Relaxed structures: GeH on PbBi2Te4

In the stack, the two sheets are strained by up to about 3% to share a cell.

The stack (Bi6Ge8H8Pb3Te12), relaxed in r2SCAN+rVV10:
37
Lattice="7.8366 0 0 3.9183 6.7867 0 0 0 31.9933" pbc="T T F"
Te 5.226 0.001 7.062
Te 1.308 2.262 7.061
Te 5.226 4.524 7.062
Bi 2.614 0.001 8.696
Bi 6.531 2.263 8.701
Bi 2.615 4.524 8.696
Te 0.001 0 10.718
Te 3.92 2.263 10.716
Te 7.838 4.524 10.718
Pb 5.227 0 12.666
Pb 1.306 2.263 12.666
Pb 5.226 4.525 12.666
Te 6.538 2.262 14.615
Te 10.447 4.53 14.616
Te 6.529 6.782 14.617
Bi 3.922 2.263 16.636
Bi 7.836 4.527 16.637
Bi 3.92 6.784 16.639
Te 5.217 0.01 18.279
Te 1.322 2.261 18.27
Te 5.221 4.517 18.284
H 4.227 2.431 21.151
H 8.135 2.434 21.17
H 6.193 5.833 21.158
H 10.114 5.818 21.163
Ge 4.223 2.431 22.688
Ge 8.137 2.432 22.706
Ge 6.186 5.828 22.695
Ge 10.105 5.822 22.7
Ge 0.307 0.168 23.471
Ge 4.227 0.17 23.466
Ge 2.264 3.56 23.469
Ge 6.178 3.565 23.469
H 0.312 0.167 25.007
H 4.231 0.172 25.002
H 2.273 3.559 25.005
H 6.179 3.567 25.005
